Relaxed structures: amorphous Ge20S46Te34

A learned potential made each cell by melting and quenching, and DFT then relaxed it at 0 K.

A cell of the glass, with its volume free (Ge20S46Te34), relaxed in r2SCAN+rVV10:
100
Lattice="14.7111 0 0 0 14.7111 0 0 0 14.7111" pbc="T T T"
S 7.774 7.551 0.22
Te 0.76 5.295 0.279
Te 13.385 0.124 0.393
S 4.257 9.762 0.505
Te 1.989 2.895 0.924
S 7.269 12.491 1.202
S 11.531 7.517 1.348
Te 3.488 14.66 1.265
Ge 2.29 9.668 1.559
Ge 7.458 14.64 1.72
S 1.177 11.582 1.767
S 5.923 5.292 1.894
Te 11.728 3.435 2.116
Ge 7.3 7.015 2.35
Te 13.952 1.897 2.458
S 9.309 0.44 2.865
S 13.87 9.255 3.183
S 4.361 11.818 3.17
Ge 10.506 7.709 3.33
S 5.992 0.397 3.373
S 9.802 9.813 3.372
S 2.022 14.646 3.356
S 8.963 6.135 3.526
S 2.621 8.65 3.512
Ge 2.248 12.463 3.522
S 6.294 8.592 3.576
Te 0.221 5.218 3.829
Te 5.517 4.247 4.003
Ge 7.829 1.17 4.395
Ge 13.747 7.428 4.508
S 7.699 3.408 4.6
Ge 0.893 9.598 4.578
Ge 7.951 9.709 4.614
S 7.525 11.906 4.634
Te 11.777 13.315 4.76
Te 11.043 2.979 5.004
S 11.642 7.052 5.129
Ge 5.359 11.867 5.141
S 1.341 11.622 5.397
Te 12.752 1.04 5.772
S 0.204 8.291 6.238
S 4.734 13.714 6.187
S 8.219 0.261 6.406
S 4.852 10.053 6.359
Te 14.382 4.485 6.452
S 8.424 9.045 6.702
S 5.595 6.681 6.932
Te 12.828 12.084 6.931
Te 3.236 2.339 6.97
Te 7.094 4.675 7.629
Te 2.138 4.786 7.598
Te 1.399 0.498 7.743
Ge 6.637 9.943 7.726
Te 9.006 2.147 7.769
Ge 5.16 12.967 8.249
S 2.747 8.191 8.43
S 7.159 12.01 8.42
Te 10.773 12.919 8.642
Ge 4.788 7.339 8.842
S 3.383 11.875 9.067
Te 11.916 7.262 9.295
Te 12.564 0.744 9.354
S 5.127 0.001 9.627
S 6.137 8.935 9.648
Te 13.913 3.263 9.781
Te 10.861 4.76 9.761
Te 8.441 0.679 10.108
Te 8.134 5.287 10.108
S 14.639 9.517 10.116
S 1.563 0.312 10.165
S 4.686 5.53 10.162
Te 0.124 11.943 10.428
Ge 3.318 13.648 10.442
Ge 1.915 8.512 10.459
Te 11.482 10.92 10.533
S 9.291 9.901 10.635
Te 10.751 1.391 11.405
S 1.251 6.61 11.432
S 3.322 9.661 11.727
Ge 3.246 5.693 11.862
Te 12.363 7.972 11.943
S 3.019 3.469 12.197
Te 13.858 2.305 12.391
Ge 8.754 10.854 12.562
S 3.444 13.09 12.564
S 8.947 13.088 12.695
S 10.329 6.91 12.786
S 6.541 10.734 12.919
Te 14.23 12.279 13.078
Te 5.401 0.162 13.454
S 4.157 6.59 13.688
Ge 3.162 8.585 13.669
Ge 6.951 12.79 13.725
Te 1.295 14.415 13.91
S 3.902 3.232 14.005
Te 13.027 4.362 14.038
S 10.13 10.314 14.278
Ge 9.906 8.128 14.606
S 1.138 8.623 14.642
S 7.352 1.247 14.659

A cell of the glass, with its volume free (Ge20S46Te34), relaxed in r2SCAN+rVV10:
100
Lattice="14.4129 0 0 0 14.4129 0 0 0 14.4129" pbc="T T T"
S 5.638 7.499 0.218
S 9.349 1.105 0.31
S 12.639 2.883 0.295
Ge 10.387 3.125 0.252
Ge 3.475 6.913 0.293
Ge 1.085 8.651 0.345
Ge 13.35 11.523 0.541
S 6.195 13.446 0.65
Te 2.938 4.39 0.672
Te 9.292 7.599 0.929
S 7.141 4.23 1.119
Te 13.662 6.94 1.162
Ge 5 11.747 1.527
Ge 2.754 14.326 1.747
S 2.749 8.338 1.872
Ge 13.482 14.028 2.06
Te 9.475 4.524 2.301
S 0.87 0.859 2.527
S 4.321 1.361 2.462
S 11.619 0.719 2.642
S 3.062 12.292 2.557
S 9.647 10.779 2.825
S 13.415 11.905 2.767
S 6.065 10.393 2.891
Te 1.861 4.847 3.167
Te 12.295 4.412 3.499
S 7.778 13.736 3.467
Te 9.671 8.522 3.762
Ge 7.816 11.519 3.841
Te 13.965 8.503 3.959
Te 5.594 6.821 4.172
Ge 4.626 0.919 4.628
Ge 11.395 0.471 4.83
Te 3.997 4.621 4.83
Te 12.135 6.588 5.032
S 6.422 2.16 5.141
Ge 7.982 0.579 5.339
S 9.782 1.923 5.317
Te 7.874 5.836 5.262
S 10.884 12.774 5.394
S 4.847 13.24 5.352
S 1.222 12.585 5.503
S 13.374 1.025 5.631
S 2.837 1.475 5.859
S 10.812 9.482 5.918
S 7.307 10.738 5.867
Te 4.46 8.679 6.179
Ge 2.905 13.699 6.416
Te 0.553 8.901 6.474
S 2.511 7.437 6.818
Te 0.275 4.922 6.989
Ge 9.043 9.969 7.095
S 7.903 13.967 7.304
Ge 9.989 13.191 7.394
Te 14.297 11.921 7.466
Ge 13.283 14.326 7.576
Te 10.444 5.406 7.996
S 7.871 8.369 8.143
Te 12.558 3.682 8.327
Te 2.423 3.901 8.442
Te 6.106 5.41 8.378
Te 4.195 11.229 8.469
S 11.267 0.169 8.578
S 3.188 13.467 8.6
S 0.243 1.259 8.749
S 9.734 11.407 8.687
Te 7.541 3.211 9.092
S 5.665 1.615 9.169
Te 11.436 7.673 9.257
Te 0.874 8.719 9.807
Te 12.68 11.796 10.296
Te 7.553 9.154 10.395
Te 4.947 6.594 10.579
Te 3.145 10.039 10.681
Ge 14.059 0.753 10.855
Te 2.657 4.966 10.908
Ge 6.24 0.756 11.121
S 8.46 0.346 11.193
S 13.56 9.735 11.166
S 12.013 1.548 11.336
S 0.139 13.05 11.285
S 5.083 13.265 11.337
Te 9.916 8.064 11.486
S 13.345 5.131 11.828
S 0.8 2.106 12.2
Ge 13.192 3.028 12.556
S 9.57 3.725 12.624
Ge 8.381 1.819 12.873
S 6.152 2.102 12.908
S 2.204 7.732 13.019
Te 12.019 6.388 13.416
Ge 4.633 13.116 13.493
Te 6.996 5.7 13.721
Te 9.958 11.754 13.666
Te 8.041 9.739 13.904
S 4.347 10.93 13.941
S 2.838 14.398 13.914
S 11.818 10.238 13.974
S 0.901 10.798 14.211
S 13.222 13.653 14.294

A cell of the glass, with its volume free (Ge20S46Te34), relaxed in r2SCAN+rVV10:
100
Lattice="14.4931 0 0 0 14.4931 0 0 0 14.4931" pbc="T T T"
Ge 11.879 14.419 0.136
S 13.1 3.945 0.337
Te 1.032 9.931 0.509
S 12.116 12.216 0.454
Te 4.587 2.863 0.574
Te 3.779 7.012 0.565
S 9.548 9.421 0.569
Ge 10.198 7.299 0.779
Te 3.467 13.596 0.864
S 8.346 6.225 1.516
Te 6.738 13.87 1.48
Te 5.874 8.903 1.67
Ge 9.152 4.153 1.883
S 11.276 0.894 2.047
Te 2.438 1.794 2.003
Ge 12.284 2.901 2.129
S 11.989 7.59 2.133
Te 1.898 6.774 2.565
Te 12.584 11.772 2.786
S 7.845 2.74 2.897
Te 5.617 3.906 3.029
Te 6.112 11.638 2.961
S 10.997 4.427 3.064
Te 0.235 13.557 3.091
Te 3.285 12.222 3.281
S 10.982 8.869 3.401
S 13.98 2.766 3.545
Te 2.653 4.368 3.678
Te 7.335 8.03 3.878
S 9.234 12.763 4.176
Te 7.093 14.022 4.647
S 10.724 1.451 5.021
Ge 12.974 1.58 5.184
S 13.186 6.762 5.421
S 9.115 11.163 5.442
S 14.143 14.197 5.429
Ge 11.763 8.456 5.487
S 1.288 9.404 5.732
Te 6.402 9.718 5.833
Te 4.507 1.266 5.898
S 12.536 10.563 5.873
S 9.779 4.794 6.081
S 4.534 8.081 6.118
Te 6.291 3.353 6.263
Ge 10.776 2.898 6.717
Te 1.933 3.423 6.77
S 12.99 2.865 7.027
S 10.119 8.203 6.965
Ge 3.094 9.443 7.043
Ge 14.262 10.102 7.208
S 7.465 13.805 7.179
S 3.735 11.579 7.38
Ge 9.133 12.376 7.369
S 11.147 13.361 7.482
Ge 13.674 6.632 7.629
Ge 10.244 6.124 7.805
Te 1.616 5.854 8.023
Te 6.81 6.849 8.103
S 9.655 2.299 8.532
Te 5.225 4.659 8.539
S 0.246 11.895 8.452
S 1.819 1.754 8.61
Te 4.081 0.881 8.731
S 13.517 8.604 8.669
S 12.132 5.526 8.837
S 8.935 10.811 8.939
Ge 10.616 0.352 9.042
Ge 2.306 11.27 9.106
S 2.483 9.023 9.158
S 8.752 6.181 9.436
S 12.604 0.473 10.07
S 5.748 10.323 10.097
S 8.913 14.158 10.298
Ge 9.54 12.051 10.701
S 2.635 12.239 11.048
S 11.689 11.639 11.171
Te 2.243 3.615 11.434
Te 11.35 9.261 11.398
Te 6.359 2.507 11.468
Te 4.45 6.609 11.495
S 11.656 3.49 11.599
Ge 4.827 11.765 11.562
Ge 5.76 8.879 11.805
Te 3.817 1.279 11.968
Ge 12.01 1.314 12.028
S 5.779 13.644 11.995
S 7.739 7.962 12.296
Te 1.392 8.955 12.403
S 8.373 11.578 12.552
Te 6.323 4.802 12.81
Te 0.043 6.661 12.755
Ge 9.209 9.55 12.851
S 10.348 0.214 13.041
S 10.894 6.477 13.299
S 4.833 10.296 13.304
S 13.622 0.813 13.507
Ge 11.231 4.269 13.638
Te 1.972 4.874 13.927
S 9.44 3.22 14.363
Te 0.865 12.577 14.488

A cell of the glass, with its volume free (Ge20S46Te34), relaxed in r2SCAN+rVV10:
100
Lattice="14.5578 0 0 0 14.5578 0 0 0 14.5578" pbc="T T T"
Ge 7.325 7.169 0.431
Te 11.777 12.631 0.515
S 13.69 6.996 0.609
S 9.205 5.959 0.817
S 10.699 9.216 0.758
S 11.948 0.458 0.866
Te 2.202 11.489 0.921
Te 6.133 13.601 0.915
Te 0.714 3.391 1.294
Te 2.857 5.057 1.3
Te 4.224 2.617 1.541
Te 5.087 10.059 1.713
Te 1.175 13.928 1.668
Ge 12.364 8.267 1.907
Te 6.951 2.778 1.976
S 6.953 8.461 2.166
S 13.278 10.172 2.582
S 1.8 8.188 2.683
Ge 11.618 0.552 3.056
Te 9.231 11.473 3.186
S 12.627 2.518 3.478
Te 3.462 14.02 3.468
S 9.457 0.711 3.572
S 11.984 6.814 3.569
Ge 0.434 9.5 3.843
Te 3.846 8.425 3.924
S 12.582 13.328 4
Te 3.589 2.002 4.484
S 9.561 4.22 4.643
S 1.298 11.405 4.613
S 5.975 4.89 4.895
Te 7.234 10.955 4.987
S 8.816 7.888 5.099
Te 6.112 13.493 5.216
Ge 9.67 2.088 5.301
Te 10.848 12.29 5.292
Te 11.229 8.189 5.386
Ge 13.137 2.293 5.631
S 2.898 6.638 5.622
S 0.135 0.711 5.865
S 13.839 4.391 5.928
S 14.35 8.669 5.85
Ge 7.77 4.174 5.988
Ge 4.816 6.074 6.428
S 7.773 1.991 6.48
Ge 0.371 10.724 6.524
S 11.323 1.594 6.741
S 5.933 7.948 7.005
S 3.394 1.674 7.089
Ge 8.085 7.3 7.121
S 13.347 12.131 7.283
Ge 1.299 1.322 7.662
Te 4.828 13.299 7.774
S 8.17 5.208 7.893
Ge 14.149 4.578 8.117
S 4.358 4.799 8.22
S 9.995 9.937 8.248
S 1.705 10.84 8.292
Te 6.531 11.119 8.384
S 0.97 6.303 8.472
S 9.387 8.035 8.78
Ge 0.285 12.461 8.91
S 0.169 2.669 9.078
S 13.166 8.953 9.246
S 1.512 14.274 9.246
S 12.415 5.385 9.294
S 3.349 8.295 9.396
Ge 4.393 6.341 9.791
Ge 13.926 6.943 9.884
Te 9.894 2.479 9.972
Te 6.781 2.798 10.309
Te 7.973 0.326 10.407
Te 10.08 11.013 10.461
S 6.399 6.723 10.724
S 6.095 10.666 10.701
Te 5.087 13.864 10.777
Ge 12.624 10.376 10.895
S 13.779 12.33 10.855
Te 4.193 1.834 11.116
Ge 4.102 9.611 11.058
S 2.514 11.143 11.455
S 3.473 5.349 11.602
Te 12.436 0.846 11.769
S 0.264 6.76 11.911
S 11.296 6.865 12.369
Te 9.58 3.528 12.516
Ge 5.073 6.615 12.53
Te 12.348 3.363 12.916
Te 0.327 0.181 13.014
S 13.335 9.92 12.973
Ge 13.223 7.711 13.114
S 4.366 8.65 13.082
Te 1.269 2.701 13.178
S 8.07 8.309 13.171
Te 3.618 12.517 13.194
Te 9.792 12.947 13.165
Ge 9.982 7.553 14.016
Te 7.599 11.585 14.218
S 5.837 5.62 14.346
Te 7.624 1.226 14.379

A cell of the glass, with its volume free (Ge20S46Te34), relaxed in r2SCAN+rVV10:
100
Lattice="14.4682 0 0 0 14.4682 0 0 0 14.4682" pbc="T T T"
S 12.736 7.795 0.251
Ge 13.743 9.756 0.34
Te 9.219 12.208 0.53
S 11.356 1.858 0.793
Te 5.56 9.996 1.126
Te 4.938 5.649 1.527
Te 9.752 9.507 1.475
Te 4.895 1.636 1.616
S 13.137 4.915 1.573
S 1.931 7.61 2.002
Te 6.742 7.685 2.013
S 13.469 13.771 1.974
Te 8.493 4.031 2.144
Te 7.49 1.347 2.314
Ge 12.252 6.867 2.259
S 14.426 10.571 2.263
Ge 12.036 3.199 2.451
S 10.145 6.918 2.739
Te 3.372 12.257 2.699
Te 11.503 12.462 2.909
Ge 0.631 8.755 3.377
Te 3.076 6.028 3.491
S 13.534 2.057 3.665
S 10.218 3.478 3.717
Te 6.666 11.589 3.662
S 3.895 1.73 3.827
Te 2.191 14.453 3.779
S 10.495 14.314 4.039
S 13.289 7.674 4.08
Te 9.188 10.355 4.093
Te 3.811 10.224 4.55
Te 6.079 3.987 5.11
S 1.49 9.71 5.188
Te 7.385 6.416 5.577
S 13.601 13.33 5.727
Ge 13.311 2.739 5.76
S 7.334 12.838 5.77
Ge 11.557 14.216 6.021
S 13.104 4.887 6.07
Te 9.95 5.705 6.305
S 0.798 2.017 6.61
Te 3.915 4.099 6.742
S 11.59 1.802 6.876
Te 11.516 8.849 6.901
S 0.882 6.941 7.132
S 4.208 7.809 7.206
Te 5.754 0.552 7.271
S 7.285 9.507 7.317
Ge 0.162 0.018 7.354
S 8.065 1.28 7.472
S 10.601 12.845 7.485
Ge 6.806 11.696 7.596
Ge 0.052 4.924 8.002
Te 13.515 10.206 8.143
S 2.006 13.468 8.083
S 4.67 11.402 8.247
Ge 5.342 9.284 8.392
Ge 2.488 7.286 8.556
Ge 9.108 14.095 8.596
Te 4.464 2.343 8.843
Te 6.91 5.571 8.868
Te 9.655 5.449 9.109
S 13.553 0.103 9.316
Te 10.082 8.766 9.372
S 7.754 12.546 9.439
S 12.926 5.84 9.597
S 3.066 5.464 9.746
S 2.038 8.98 9.936
Ge 1.024 13.792 10.096
S 10.223 0.511 10.327
S 0.545 3.011 10.392
S 5.751 8.641 10.497
Te 12.155 9.962 10.603
S 0.413 11.808 10.938
S 8.72 1.733 11.027
Te 6.485 4.235 11.227
Ge 13.7 4.608 11.232
Ge 3.728 8.879 11.383
S 2.458 0.397 11.473
Ge 2.504 5.622 11.916
Ge 1.547 2.328 12.233
S 11.997 3.573 12.275
S 3.774 10.953 12.291
S 0.419 5.909 12.634
Te 9.751 8.972 12.57
S 3.315 3.647 12.698
S 12.769 14.445 12.685
Ge 1.61 11.299 12.758
Te 9.813 6.265 13.038
S 3.652 7.261 12.958
Te 5.93 13.775 12.956
Te 7.058 6.093 13.154
Te 7.997 1.062 13.291
S 0.924 9.294 13.387
Te 7.178 11.234 13.354
Ge 12.863 2.008 13.624
S 12.467 11.319 13.857
S 0.508 2.349 14.24
S 1.418 12.926 14.238
Ge 13.635 13.159 14.332

A cell of the glass, with its volume free (Ge20S46Te34), relaxed in r2SCAN+rVV10:
100
Lattice="14.5198 0 0 0 14.5198 0 0 0 14.5198" pbc="T T T"
S 10.167 2.469 0.138
Te 6.345 0.702 0.252
S 8.855 5.784 0.529
Te 1.964 0.362 0.629
Ge 14.217 13.602 0.594
Te 5.422 4.819 0.791
Te 2.615 4.963 1.132
S 12.46 0.301 1.236
Ge 10.664 6.887 1.337
Te 2.957 9.107 1.262
S 8.082 0.429 1.882
S 12.031 5.303 1.881
Te 6.082 7.17 1.911
S 14.429 11.986 2.122
Te 14.1 8.765 2.167
S 7.973 11.308 2.549
Te 14.258 6.16 3.032
S 9.946 8.154 3.03
Ge 7.422 13.353 3.316
S 11.539 11.382 3.422
Te 2.867 2.333 3.495
Te 7.968 3.406 3.475
Ge 11.92 9.162 3.511
Te 4.329 11.456 3.559
Te 2.645 6.63 3.862
Te 10.507 2.278 3.966
Te 0.206 2.693 3.957
S 5.323 13.626 4.048
Te 0.916 13.017 4.119
Ge 9.485 11.419 4.236
S 8.361 5.699 4.591
Te 5.986 9.729 4.86
S 8.984 13.494 4.903
Te 4.402 4.078 5.084
Te 13.773 0.348 5.2
Te 6.567 2.309 5.566
S 12.583 8.567 5.571
Te 2.374 8.698 5.805
S 9.171 9.925 5.86
S 7.296 5.814 6.24
Te 11.202 3.478 6.284
Ge 11.231 9.851 6.758
S 12.133 11.877 7.085
S 0.852 5.36 7.172
Te 5.016 9.285 7.406
Te 1.705 11.97 7.56
Ge 1.455 7.373 7.817
Te 2.544 14.489 7.909
Te 8.746 5.135 8.167
Te 9.984 2.05 8.309
S 8.793 12.878 8.253
S 13.868 2.535 8.419
S 14.348 8.806 8.43
S 11.775 0.38 8.701
S 3.246 3.462 8.708
S 10.705 8.867 8.683
S 7.084 9.557 8.829
Ge 10.959 12.846 8.752
Ge 14.198 4.588 8.939
S 12.203 5.64 8.94
S 6.464 2.129 9.109
Ge 12.573 7.804 9.333
S 3.057 7.214 9.413
S 6.785 5.812 9.466
Ge 7.495 11.596 9.547
S 5.651 12.899 9.569
Te 0.795 0.728 9.941
Ge 2.729 5.128 10.122
Ge 4.706 2.886 10.288
Te 1.838 10.981 10.338
Ge 6.364 0.304 10.425
S 11.699 11.914 10.668
S 0.661 4.993 10.933
S 9.32 7.655 11.23
Te 2.549 13.403 11.325
S 8.384 0.35 11.357
Ge 7.723 6.13 11.489
S 12.889 8.261 11.484
S 8.283 11.078 11.569
S 4.706 1.151 11.731
S 4.265 4.609 11.665
Te 4.15 10.085 11.883
S 12.082 0.988 11.968
S 8.243 4.037 12.086
Ge 11.802 13.331 12.409
S 5.944 7.131 12.481
Ge 11.154 7.287 12.463
S 11.69 5.141 12.63
Ge 8.335 13.032 12.618
Te 1.061 2.037 13.154
S 13.698 12.461 13.257
Ge 9.848 4.401 13.613
S 6.433 13.019 13.82
Te 2.442 11.005 13.888
S 10.14 13.047 13.915
Te 2.142 7.101 13.988
Te 6.662 8.742 14.043
Ge 12.213 1.766 14.082
S 13.846 3.303 14.244
S 11.153 8.456 14.335
